Relaxed structures from a DFT study of a Ga dangling bond (backed by three N) near the interface of Si3N4 on the polar faces of Al0.25Ga0.75N

They can include metastable forms and reference structures, such as a clean host or a free molecule. Learned potentials proposed many of the starting structures, and made any amorphous part.

A reaction's end (Al20FGa55H22N146Si50), relaxed in r2SCAN:
294
Lattice="11.4786 0 0 -0.4415 11.4701 0 -0.3003 -0.2072 23.7841" pbc="T T T"
H 7.271 10.314 0.019
N 10.203 1.192 0.476
N 0.048 6.622 0.541
N 9.18 4.398 0.681
N 6.995 1.972 0.784
N 3.837 2.707 0.835
N 0.755 3.513 0.84
N 6.096 5.018 0.768
N 2.131 8.889 0.837
N 10.568 9.672 0.816
N 4.309 11.071 0.778
N 1.641 0.409 0.945
N 3.107 5.796 0.945
N 8.309 7.362 0.916
N 5.248 8.034 0.906
N 7.472 10.415 1.003
Ga 8.747 2.489 1.239
Ga 10.145 7.848 1.326
Al 9.254 10.96 1.307
Ga 6.54 0.27 1.422
Ga 3.365 0.886 1.435
Al 0.41 1.67 1.353
Ga 5.692 3.181 1.395
Ga 10.957 4.864 1.398
Ga 7.841 5.563 1.442
Al 4.769 6.261 1.446
Ga 1.797 7.04 1.371
Al 0.845 10.179 1.408
Ga 2.584 4.088 1.454
Ga 6.992 8.624 1.536
Ga 3.907 9.322 1.492
N 8.795 2.507 3.249
N 9.233 10.929 3.226
N 0.364 1.747 3.27
N 10.971 4.837 3.31
N 10.109 7.833 3.287
N 0.867 10.068 3.32
N 6.531 0.198 3.369
N 3.496 0.947 3.384
N 5.665 3.313 3.355
N 2.581 4.048 3.404
N 7.831 5.539 3.366
N 4.83 6.321 3.369
N 1.741 7.104 3.369
N 6.953 8.604 3.445
N 3.902 9.312 3.418
Ga 1.689 0.437 3.916
Ga 10.102 1.233 3.936
Ga 7.002 2.006 3.925
Ga 9.208 4.279 3.948
Al 3.047 5.821 3.921
Ga 10.552 9.639 3.922
Ga 3.907 2.746 3.987
Ga 0.81 3.51 3.963
Al 6.093 5.049 3.97
Ga -0.027 6.601 3.989
Ga 8.338 7.334 3.971
Al 5.222 8.069 4.008
Al 2.142 8.847 3.991
Ga 7.461 10.425 3.961
Ga 4.349 11.136 4.031
N 3.004 5.836 5.849
N 1.699 0.452 5.893
N 10.101 1.22 5.888
N 6.992 1.951 5.895
N 3.899 2.743 5.934
N 0.78 3.537 5.918
N 9.259 4.293 5.898
N 6.112 5.036 5.855
N -0.025 6.549 5.941
N 8.342 7.352 5.907
N 5.198 8.121 5.888
N 2.17 8.843 5.893
N 10.542 9.641 5.873
N 7.429 10.446 5.913
N 4.374 11.122 5.987
Al 6.557 0.206 6.522
Ga 8.765 2.493 6.506
Ga 5.677 3.252 6.529
Ga 2.571 4.045 6.523
Al 10.988 4.794 6.523
Ga 7.88 5.55 6.494
Ga 4.78 6.312 6.515
Al 1.726 7.087 6.49
Ga 10.119 7.865 6.529
Ga 6.984 8.634 6.499
Al 3.899 9.354 6.516
Ga 0.836 10.133 6.542
Ga 9.218 10.906 6.533
Ga 3.458 0.957 6.562
Ga 0.387 1.732 6.551
N 6.551 0.208 8.426
N 8.757 2.498 8.445
N 11 4.78 8.42
N 7.834 5.547 8.429
N 1.732 7.09 8.381
N 6.953 8.616 8.442
N 3.929 9.316 8.407
N 3.427 0.995 8.542
N 0.418 1.694 8.523
N 5.639 3.279 8.487
N 2.611 4.003 8.488
N 4.834 6.308 8.474
N 10.114 7.902 8.471
N 0.851 10.178 8.515
N 9.223 10.903 8.481
Ga 9.204 4.304 9.028
Ga -0.032 6.594 9.029
Ga 8.322 7.352 9.015
Al 5.233 8.081 9.029
Ga 4.333 11.114 9.036
Al 1.703 0.439 9.147
Ga 10.083 1.227 9.097
Ga 6.986 1.992 9.094
Al 3.909 2.768 9.091
Ga 0.842 3.504 9.146
Al 6.116 5.027 9.05
Ga 3.028 5.812 9.09
Ga 2.161 8.85 9.114
Ga 7.443 10.396 9.077
Ga 10.563 9.683 9.19
N 9.199 4.307 10.949
N 6.136 4.997 10.94
N 8.353 7.374 10.922
N 5.223 8.085 10.915
N 10.059 1.288 11.027
N 3.914 2.771 11.005
N 2.975 5.842 11.037
N -0.007 6.634 10.951
N 7.453 10.397 11.031
N 4.285 11.036 10.988
N 1.686 0.436 11.087
N 7.042 1.971 11.064
N 2.192 8.802 11.082
N 0.818 3.474 11.156
N 10.568 9.749 11.209
Ga 3.491 0.957 11.482
Ga 10.969 4.86 11.533
Ga 6.5 0.147 11.594
Al 8.791 2.572 11.578
Ga 7.868 5.616 11.585
Ga 4.798 6.271 11.562
Ga 10.105 7.893 11.607
Ga 6.997 8.592 11.569
Al 3.942 9.257 11.616
Al 0.328 1.678 11.675
Ga 5.694 3.235 11.663
Al 1.677 7.068 11.681
Ga 2.604 4.076 11.794
Ga 9.141 11.025 11.773
Ga 0.945 10.095 11.881
H 0.002 1.301 13.21
H 2.214 2.271 13.194
N 6.138 -0.093 13.406
F 4.012 1.175 13.401
H 1.774 1.706 13.406
N 8.957 2.94 13.382
N 10.8 5.199 13.457
N 8.085 5.767 13.497
N 5.028 6.117 13.454
N 10.001 7.815 13.499
N 6.994 8.28 13.454
N 1.4 7.154 13.55
N 4.065 8.692 13.559
N 5.604 3.163 13.717
N 2.968 4.317 13.67
N 9.039 -0.018 13.802
N 1.58 9.833 13.821
H -0.01 4.532 13.877
Si 9.153 4.559 13.936
H 4.276 9.629 13.947
H 6.568 3.402 13.969
Si 8.404 7.411 14.012
Si 5.502 7.622 14.048
Si -0.206 6.838 14.122
Si 4.582 4.659 14.213
H 0.411 2.639 14.32
Si 2.394 8.341 14.322
H 9.347 10.971 14.349
Si 5.514 1.262 14.357
Si 6.975 11.164 14.493
Si 8.821 1.712 14.56
N 0.55 3.384 15.005
N 7.233 1.364 15.1
Si 2.182 3.896 15.125
Si 0.891 10.591 15.122
N 1.516 0.792 15.394
N 10.667 10.628 15.547
N 9.201 4.316 15.604
N 3.364 2.722 15.711
N 8.472 7.845 15.72
N 4.658 0.425 15.784
N 10.083 1.828 15.775
N 5.697 7.647 15.76
N 6.607 10.167 15.807
N 4.717 4.824 15.948
N -0.376 6.784 15.875
Si 10.609 3.448 16.035
N 2.815 8.041 16.01
Si -0.117 0.793 16.144
Si 3.029 1.157 16.155
H 9.039 5.11 16.209
N 1.954 5.242 16.256
Si 7.045 8.579 16.306
Si 4.544 3.326 16.832
Si 9.812 7.575 16.757
Si 4.379 7.918 16.755
N 1.29 10.011 16.76
Si 5.274 10.852 16.783
H 6.404 2.025 16.896
Si 0.504 5.741 17.012
Si 3.453 5.379 17.058
Si -0.361 10.187 17.166
N 4.257 9.557 17.404
N 11.073 4.198 17.474
Si 2.519 9.157 17.46
N 5.702 2.345 17.573
H 6.815 6.035 17.699
N 2.597 1.337 17.801
N 10.307 8.903 17.806
N -0.147 0.305 17.871
N 9.404 6.424 17.948
N 6.866 0.109 18.04
N 4.06 6.689 17.956
N 7.094 8.75 18.02
N 3.504 3.989 18.056
H 2.035 0.604 18.206
N 0.611 6.734 18.45
H 8.756 2.125 18.493
Si 7.933 5.982 18.654
Si 7.379 10.345 18.743
Si 2.673 2.723 18.796
Si 10.064 3.874 18.915
Si 5.929 1.267 19.006
N 9.642 2.193 18.989
N 8.358 4.418 19.201
Si 10.572 6.5 19.232
N 2.111 8.838 19.197
Si 10.361 0.672 19.286
N 8.983 10.656 19.375
Si 10.116 9.284 19.508
Si 6.506 8.112 19.581
Si 4.278 6.268 19.679
N 4.984 -0.068 19.815
N 1.294 3.016 19.823
Si 1.611 7.256 19.8
N 10.931 4.966 19.94
N 3.801 2.301 19.997
N 5.429 4.896 20.024
N 2.569 5.847 20.134
N 7.503 6.849 20.111
N 4.897 7.912 20.133
N 6.398 2.47 20.229
N 9.907 7.758 20.181
N 6.643 9.742 20.181
Si 7.113 4.036 20.296
N 2.146 0.307 20.372
Si 1.723 10.052 20.442
Si 1.128 4.642 20.472
N -0.023 9.876 20.465
Si 4.895 3.363 20.613
Si 3.779 0.736 20.654
Si 4.787 9.729 20.66
Si 1.131 1.587 20.911
N 10.991 0.925 21.004
H -0.382 10.691 20.978
Si 8.699 7.362 21.329
N 0.713 7.359 21.423
H 0.173 8.224 21.382
N 3.144 9.867 21.537
Si 7.266 10.084 21.777
N 8.371 0.274 22.019
N 7.353 4.31 22.037
N 0.78 4.819 22.188
N 9.552 6.019 22.223
N 8.212 8.736 22.184
N 4.076 0.933 22.335
N 4.514 3.64 22.273
N 5.536 10.139 22.268
H 7.567 0.819 22.351
Si 9.811 1.248 22.375
N 1.671 2.287 22.398
N 10.112 3.027 22.381
H 5.48 6.135 22.397
Si -0.156 6.232 22.503
Si 8.962 4.395 22.69
Si 5.77 4.743 22.797
Si 4.054 10.819 22.812
Si 3.427 2.405 22.897
Si 0.374 3.34 22.899
H 1.907 8.662 23.599
H 10.215 9.441 23.575
H 7.951 7.314 23.689
H 4.976 7.886 23.669

A reaction's end (Al20FGa55H22N146Si50), relaxed in r2SCAN under constraints:
294
Lattice="11.4786 0 0 -0.4415 11.4701 0 -0.3003 -0.2072 23.7841" pbc="T T T"
H 7.252 10.328 0.015
N 10.194 1.204 0.472
N 0.039 6.635 0.538
N 9.171 4.411 0.679
N 6.987 1.986 0.775
N 3.829 2.72 0.834
N 0.746 3.525 0.836
N 6.086 5.034 0.764
N 2.122 8.904 0.83
N 10.558 9.685 0.81
N 4.302 11.085 0.777
N 1.632 0.421 0.935
N 3.098 5.812 0.934
N 8.299 7.376 0.912
N 5.239 8.049 0.9
N 7.462 10.428 0.998
Ga 8.737 2.503 1.238
Al 0.401 1.682 1.349
Ga 10.135 7.862 1.324
Al 9.244 10.972 1.304
Ga 6.533 0.285 1.421
Ga 3.354 0.898 1.432
Ga 5.686 3.195 1.393
Ga 2.576 4.105 1.45
Ga 10.948 4.877 1.395
Ga 7.832 5.578 1.439
Al 4.759 6.277 1.441
Ga 1.788 7.055 1.367
Al 0.835 10.193 1.403
Ga 6.982 8.638 1.535
Ga 3.897 9.335 1.488
N 8.786 2.522 3.243
N 9.221 10.942 3.221
N 0.352 1.759 3.262
N 5.658 3.329 3.349
N 10.96 4.853 3.304
N 10.097 7.847 3.283
N 0.855 10.081 3.313
N 6.522 0.213 3.365
N 3.485 0.96 3.376
N 2.571 4.065 3.396
N 7.821 5.555 3.36
N 4.819 6.338 3.362
N 1.73 7.119 3.361
N 6.941 8.62 3.442
N 3.891 9.327 3.412
Ga 1.678 0.45 3.91
Ga 10.091 1.246 3.931
Ga 6.994 2.02 3.922
Ga 9.197 4.293 3.943
Al 3.037 5.838 3.916
Ga 10.54 9.655 3.919
Ga 3.897 2.761 3.977
Ga 0.798 3.524 3.954
Al 6.082 5.067 3.963
Ga -0.037 6.616 3.984
Ga 8.326 7.35 3.969
Al 5.21 8.086 4.008
Al 2.132 8.862 3.987
Ga 7.449 10.44 3.962
Ga 4.338 11.149 4.026
N 6.102 5.057 5.845
N 2.994 5.856 5.838
N 1.685 0.465 5.881
N 10.089 1.232 5.881
N 6.985 1.964 5.888
N 3.89 2.759 5.917
N 0.766 3.551 5.904
N 9.247 4.308 5.891
N -0.036 6.565 5.935
N 8.328 7.369 5.905
N 5.184 8.141 5.888
N 2.16 8.859 5.888
N 10.526 9.656 5.869
N 7.414 10.462 5.912
N 4.363 11.137 5.976
Al 6.54 0.221 6.523
Ga 3.446 0.97 6.549
Ga 0.376 1.746 6.542
Ga 8.757 2.506 6.502
Ga 5.67 3.271 6.51
Ga 2.559 4.063 6.502
Al 10.977 4.808 6.515
Ga 7.869 5.566 6.489
Ga 4.769 6.331 6.512
Al 1.716 7.104 6.487
Ga 10.105 7.879 6.524
Ga 6.969 8.652 6.502
Al 3.886 9.376 6.523
Ga 0.822 10.146 6.534
Ga 9.202 10.922 6.534
N 6.529 0.227 8.425
N 8.755 2.51 8.442
N 10.988 4.794 8.411
N 7.824 5.562 8.423
N 1.721 7.105 8.377
N 6.935 8.635 8.447
N 3.912 9.347 8.415
N 3.408 1.014 8.509
N 0.406 1.708 8.508
N 5.638 3.301 8.458
N 2.599 4.024 8.454
N 4.823 6.33 8.471
N 10.096 7.911 8.465
N 0.831 10.185 8.501
N 9.2 10.92 8.485
Al 3.901 2.785 9.047
Ga 9.195 4.318 9.022
Al 6.104 5.045 9.038
Ga -0.045 6.606 9.019
Ga 8.305 7.366 9.011
Al 5.21 8.107 9.033
Al 1.695 0.448 9.135
Ga 10.081 1.241 9.1
Ga 6.977 2.012 9.073
Ga 0.842 3.519 9.123
Ga 3.017 5.821 9.082
Ga 2.144 8.865 9.113
Ga 7.415 10.42 9.083
Ga 4.301 11.156 9.068
Ga 10.544 9.693 9.176
N 3.925 2.836 10.917
N 9.192 4.315 10.947
N 6.13 5.02 10.932
N -0.024 6.639 10.942
N 8.327 7.385 10.921
N 5.191 8.115 10.923
N 1.633 0.419 11.037
N 10.059 1.297 11.044
N 7.038 2.002 11.042
N 2.966 5.848 11.027
N 7.409 10.426 11.048
N 4.239 11.105 11.012
N 0.826 3.488 11.128
N 2.163 8.808 11.089
N 10.523 9.741 11.191
Ga 10.969 4.859 11.517
Ga 6.449 0.202 11.59
Ga 3.396 1.062 11.621
Al 0.347 1.694 11.641
Al 8.783 2.581 11.57
Ga 5.67 3.245 11.598
Ga 7.858 5.623 11.581
Ga 4.78 6.286 11.551
Ga 10.083 7.889 11.597
Ga 6.97 8.607 11.565
Al 3.904 9.302 11.622
Al 1.666 7.055 11.671
Ga 9.117 11.029 11.747
Ga 2.62 4.061 11.78
Ga 0.889 10.086 11.85
H 3.103 1.725 13.042
H 0.223 1.473 13.222
N 6.187 0.135 13.438
N 8.954 2.93 13.382
N 10.787 5.177 13.447
N 5.037 6.098 13.445
N 8.071 5.754 13.502
N 1.405 7.037 13.544
N 9.988 7.794 13.491
N 6.975 8.278 13.452
F 3.233 11.152 13.518
N 4.025 8.652 13.568
N 2.98 4.295 13.658
N 9.061 -0.006 13.809
H 2.936 0.209 13.79
N 5.609 3.148 13.752
H 6.584 3.438 13.909
H -0.013 4.515 13.853
Si 9.151 4.551 13.932
N 1.342 9.635 13.854
Si 8.39 7.403 14.006
Si 5.483 7.61 14.043
H 4.208 9.558 14.016
Si -0.218 6.814 14.109
Si 4.575 4.661 14.217
H 0.475 2.636 14.291
Si 2.335 8.263 14.324
H 9.358 10.969 14.362
Si 5.75 1.414 14.537
Si 7.006 11.197 14.505
Si 8.904 1.718 14.574
N 0.586 3.372 15.002
Si 2.197 3.906 15.113
N 7.358 1.396 15.238
Si 0.833 10.493 15.158
N 1.602 0.704 15.36
N 9.225 4.305 15.601
N 10.637 10.659 15.585
N 3.378 2.737 15.716
N 8.462 7.848 15.715
N 4.735 0.526 15.818
N 10.156 1.836 15.77
N 5.684 7.659 15.755
N 6.601 10.179 15.791
N -0.382 6.79 15.869
Si 10.651 3.46 16.027
N 4.713 4.842 15.952
N 2.795 8.027 16.017
Si -0.05 0.807 16.151
Si 3.067 1.171 16.165
H 9.052 5.093 16.21
N 1.955 5.254 16.248
Si 7.036 8.586 16.297
Si 4.366 7.932 16.747
Si 9.802 7.578 16.752
N 1.236 9.961 16.794
Si 5.289 10.871 16.793
Si 4.548 3.354 16.851
H 6.467 2.117 16.976
Si 0.507 5.757 17.008
Si 3.444 5.401 17.058
Si -0.402 10.203 17.202
N 4.231 9.586 17.369
N -0.389 4.211 17.472
Si 2.497 9.143 17.47
N 5.721 2.407 17.615
H 6.813 6.044 17.694
N 2.59 1.354 17.794
N 10.261 8.912 17.814
N -0.123 0.33 17.888
N 9.401 6.425 17.946
N 6.86 0.126 18.049
N 4.057 6.707 17.959
N 7.077 8.771 18.012
N 3.491 4.01 18.059
H 2.054 0.609 18.213
N 0.608 6.754 18.447
H 8.751 2.138 18.502
Si 7.928 5.988 18.652
Si 7.376 10.362 18.746
Si 2.672 2.738 18.797
Si 10.065 3.888 18.907
Si 5.92 1.284 19.026
N 9.644 2.209 18.983
N 8.355 4.426 19.202
Si 10.57 6.511 19.229
N 2.118 8.842 19.212
Si 10.364 0.693 19.292
N 8.982 10.677 19.372
Si 10.102 9.29 19.52
Si 6.501 8.125 19.576
Si 4.275 6.278 19.68
N 4.979 -0.064 19.816
N 1.299 3.025 19.828
Si 1.606 7.265 19.807
N 10.933 4.977 19.934
N 3.816 2.302 19.978
N 5.426 4.903 20.022
N 2.565 5.856 20.136
N 7.499 6.862 20.104
N 4.894 7.925 20.133
N 9.903 7.762 20.185
N 6.643 9.752 20.181
N 6.403 2.475 20.254
Si 7.112 4.045 20.301
N 2.142 0.317 20.37
Si 1.72 10.06 20.448
Si 1.126 4.652 20.474
N -0.028 9.886 20.464
Si 4.895 3.372 20.618
Si 3.775 0.742 20.655
Si 4.783 9.736 20.666
Si 1.128 1.595 20.914
N 10.988 0.937 21.007
H -0.385 10.707 20.972
Si 8.693 7.368 21.33
N 0.709 7.368 21.425
H 0.169 8.233 21.385
N 3.14 9.879 21.542
Si 7.263 10.094 21.779
N 8.367 0.284 22.016
N 7.345 4.329 22.039
N 0.773 4.829 22.186
N 9.546 6.027 22.22
N 8.21 8.746 22.179
H 7.561 0.829 22.345
N 4.073 0.947 22.333
N 4.502 3.654 22.27
N 5.532 10.151 22.268
Si 9.804 1.259 22.38
N 1.667 2.298 22.398
N 10.104 3.038 22.378
H 5.466 6.148 22.392
Si -0.163 6.242 22.505
Si 8.955 4.406 22.691
Si 5.76 4.759 22.796
Si 4.051 10.833 22.815
Si 3.421 2.418 22.899
Si 0.367 3.351 22.898
H 1.899 8.676 23.593
H 10.204 9.453 23.57
H 7.941 7.331 23.685
H 4.969 7.901 23.663

A reaction's end (Al20FGa55H22N146Si50), relaxed in r2SCAN:
294
Lattice="11.4786 0 0 -0.4415 11.4701 0 -0.3003 -0.2072 23.7841" pbc="T T T"
H 7.263 10.327 0.016
N 10.195 1.204 0.474
N 0.041 6.634 0.539
N 9.172 4.411 0.679
N 6.988 1.985 0.782
N 3.829 2.719 0.833
N 0.748 3.525 0.837
N 6.088 5.031 0.765
N 2.123 8.902 0.834
N 10.56 9.685 0.813
N 4.301 11.084 0.776
N 1.634 0.421 0.943
N 3.099 5.809 0.942
N 8.301 7.374 0.913
N 5.24 8.046 0.903
N 7.464 10.428 1
Ga 8.74 2.502 1.237
Ga 10.138 7.861 1.323
Al 9.246 10.972 1.304
Ga 6.532 0.282 1.419
Ga 3.357 0.898 1.433
Al 0.402 1.683 1.351
Ga 5.685 3.193 1.393
Ga 10.949 4.876 1.395
Ga 7.833 5.575 1.44
Al 4.762 6.273 1.443
Ga 1.789 7.052 1.368
Al 0.837 10.192 1.405
Ga 2.576 4.1 1.452
Ga 6.984 8.636 1.533
Ga 3.899 9.335 1.489
N 8.788 2.52 3.247
N 9.225 10.941 3.224
N 0.356 1.759 3.268
N 10.963 4.85 3.307
N 10.101 7.845 3.284
N 0.859 10.08 3.317
N 6.524 0.21 3.367
N 3.488 0.959 3.381
N 5.658 3.326 3.353
N 2.574 4.06 3.401
N 7.823 5.551 3.363
N 4.822 6.333 3.366
N 1.734 7.116 3.367
N 6.946 8.616 3.442
N 3.895 9.325 3.416
Ga 1.682 0.449 3.914
Ga 10.094 1.246 3.933
Ga 6.995 2.018 3.922
Ga 9.2 4.291 3.945
Al 3.04 5.833 3.919
Ga 10.544 9.652 3.92
Ga 3.899 2.759 3.985
Ga 0.802 3.523 3.96
Al 6.085 5.061 3.967
Ga -0.035 6.613 3.986
Ga 8.331 7.347 3.968
Al 5.215 8.082 4.006
Al 2.135 8.859 3.989
Ga 7.454 10.437 3.959
Ga 4.341 11.148 4.029
N 2.997 5.848 5.846
N 1.692 0.464 5.891
N 10.094 1.232 5.886
N 6.985 1.963 5.893
N 3.892 2.756 5.931
N 0.772 3.549 5.916
N 9.252 4.306 5.895
N 6.105 5.048 5.853
N -0.032 6.562 5.938
N 8.335 7.364 5.905
N 5.19 8.133 5.885
N 2.162 8.855 5.891
N 10.535 9.653 5.871
N 7.421 10.459 5.911
N 4.366 11.134 5.984
Al 6.55 0.218 6.52
Ga 0.38 1.744 6.549
Ga 8.757 2.505 6.504
Ga 5.67 3.265 6.526
Ga 2.564 4.058 6.52
Al 10.981 4.806 6.52
Ga 7.873 5.563 6.491
Ga 4.773 6.324 6.513
Al 1.719 7.099 6.488
Ga 10.112 7.877 6.527
Ga 6.976 8.647 6.496
Al 3.891 9.366 6.514
Ga 0.828 10.146 6.54
Ga 9.211 10.918 6.53
Ga 3.45 0.969 6.56
N 6.543 0.22 8.424
N 8.75 2.51 8.443
N 10.992 4.793 8.418
N 7.826 5.559 8.426
N 1.725 7.103 8.378
N 6.945 8.629 8.439
N 3.921 9.328 8.404
N 3.42 1.007 8.539
N 0.41 1.706 8.52
N 5.631 3.292 8.485
N 2.603 4.015 8.486
N 4.827 6.32 8.472
N 10.106 7.914 8.469
N 0.843 10.19 8.513
N 9.215 10.916 8.478
Ga 9.197 4.317 9.025
Al 6.109 5.04 9.048
Ga -0.04 6.606 9.026
Ga 8.315 7.364 9.012
Al 5.225 8.093 9.026
Ga 4.325 11.126 9.034
Al 1.696 0.452 9.145
Ga 10.075 1.239 9.094
Ga 6.978 2.004 9.092
Al 3.902 2.78 9.088
Ga 0.835 3.517 9.143
Ga 3.02 5.825 9.087
Ga 2.153 8.862 9.111
Ga 7.436 10.409 9.075
Ga 10.556 9.695 9.188
N 9.191 4.319 10.947
N 6.128 5.009 10.938
N -0.015 6.646 10.948
N 8.345 7.386 10.92
N 5.215 8.098 10.912
N 10.052 1.3 11.024
N 3.907 2.783 11.002
N 2.968 5.855 11.034
N 7.446 10.409 11.028
N 4.278 11.049 10.986
N 1.678 0.449 11.084
N 7.034 1.983 11.062
N 2.184 8.815 11.08
N 0.81 3.487 11.153
N 10.56 9.761 11.207
Ga 3.484 0.969 11.479
Ga 10.961 4.872 11.53
Ga 6.492 0.159 11.591
Al 8.783 2.584 11.575
Ga 7.86 5.628 11.583
Ga 4.79 6.283 11.56
Ga 10.098 7.906 11.604
Ga 6.99 8.604 11.566
Al 3.934 9.269 11.614
Al 0.32 1.691 11.671
Ga 5.686 3.247 11.66
Al 1.67 7.08 11.678
Ga 2.597 4.088 11.792
Ga 9.134 11.037 11.771
Ga 0.937 10.108 11.879
H -0.004 1.315 13.207
H 2.211 2.287 13.196
N 6.131 -0.081 13.404
F 4.005 1.187 13.398
H 1.766 1.721 13.393
N 8.95 2.951 13.38
N 10.793 5.211 13.454
N 8.078 5.779 13.495
N 5.021 6.129 13.452
N 1.393 7.166 13.548
N 9.994 7.827 13.497
N 6.986 8.292 13.451
N 4.058 8.704 13.557
N 5.597 3.175 13.715
N 2.96 4.329 13.667
N 9.032 -0.006 13.799
N 1.572 9.845 13.818
H -0.017 4.544 13.874
Si 9.146 4.57 13.934
H 4.269 9.641 13.944
H 6.56 3.414 13.966
Si 8.397 7.423 14.009
Si 5.494 7.634 14.045
Si -0.214 6.85 14.12
Si 4.575 4.671 14.21
H 0.406 2.648 14.32
Si 2.386 8.353 14.32
H 9.341 10.983 14.347
Si 5.506 1.274 14.355
Si 6.968 11.177 14.491
Si 8.813 1.724 14.558
N 0.543 3.395 15.003
N 7.226 1.376 15.097
Si 2.175 3.908 15.122
Si 0.884 10.603 15.119
N 1.508 0.804 15.391
N 10.66 10.64 15.545
N 9.195 4.328 15.602
N 3.357 2.734 15.708
N 8.465 7.857 15.718
N 4.65 0.437 15.781
N 10.076 1.84 15.772
N 5.689 7.659 15.757
N 6.599 10.178 15.805
N 4.71 4.835 15.945
N -0.383 6.796 15.872
Si 10.602 3.459 16.032
N 2.808 8.053 16.007
Si -0.124 0.805 16.142
Si 3.021 1.169 16.153
H 9.033 5.123 16.206
N 1.947 5.254 16.253
Si 7.037 8.59 16.303
Si 4.537 3.338 16.829
Si 9.804 7.587 16.754
Si 4.371 7.929 16.752
N 1.282 10.023 16.758
Si 5.267 10.864 16.781
H 6.396 2.037 16.893
Si 0.496 5.753 17.009
Si 3.445 5.391 17.056
Si -0.369 10.199 17.164
N 4.249 9.569 17.401
N 11.066 4.21 17.471
Si 2.512 9.168 17.457
N 5.695 2.356 17.57
H 6.807 6.047 17.696
N 2.589 1.35 17.799
N 10.299 8.915 17.804
N -0.155 0.317 17.868
N 9.396 6.436 17.946
N 6.858 0.12 18.038
N 4.052 6.701 17.954
N 7.087 8.761 18.017
N 3.497 4.001 18.054
H 2.03 0.615 18.204
N 0.603 6.745 18.447
H 8.749 2.137 18.488
Si 7.925 5.993 18.651
Si 7.371 10.357 18.74
Si 2.666 2.735 18.793
Si 10.057 3.885 18.912
Si 5.922 1.278 19.003
N 9.635 2.205 18.986
N 8.351 4.429 19.198
Si 10.564 6.512 19.229
N 2.104 8.85 19.195
Si 10.354 0.684 19.283
N 8.975 10.668 19.373
Si 10.108 9.295 19.506
Si 6.498 8.123 19.578
Si 4.271 6.28 19.677
N 4.977 -0.056 19.812
N 1.286 3.028 19.82
Si 1.603 7.268 19.797
N 10.924 4.978 19.937
N 3.792 2.313 19.995
N 5.422 4.908 20.022
N 2.562 5.859 20.131
N 7.496 6.86 20.108
N 4.89 7.924 20.131
N 6.391 2.481 20.227
N 9.899 7.769 20.179
N 6.635 9.753 20.178
Si 7.105 4.047 20.294
N 2.138 0.319 20.369
Si 1.715 10.064 20.44
Si 1.12 4.654 20.469
N -0.03 9.888 20.463
Si 4.888 3.375 20.611
Si 3.771 0.748 20.651
Si 4.78 9.741 20.658
Si 1.123 1.599 20.908
N 10.983 0.937 21.001
H -0.389 10.704 20.975
Si 8.692 7.374 21.327
N 0.705 7.37 21.42
H 0.165 8.235 21.378
N 3.136 9.879 21.534
Si 7.259 10.095 21.774
N 8.364 0.285 22.016
N 7.346 4.321 22.035
N 0.772 4.831 22.185
N 9.544 6.031 22.22
N 8.205 8.748 22.181
N 4.069 0.945 22.332
N 4.506 3.653 22.27
N 5.529 10.151 22.266
H 7.559 0.829 22.351
Si 9.804 1.259 22.372
N 1.664 2.299 22.396
N 10.105 3.039 22.379
H 5.478 6.147 22.394
Si -0.164 6.244 22.501
Si 8.955 4.407 22.687
Si 5.764 4.755 22.794
Si 4.047 10.831 22.81
Si 3.42 2.417 22.895
Si 0.367 3.352 22.897
H 1.899 8.674 23.597
H 10.207 9.454 23.573
H 7.944 7.327 23.686
H 4.968 7.898 23.666
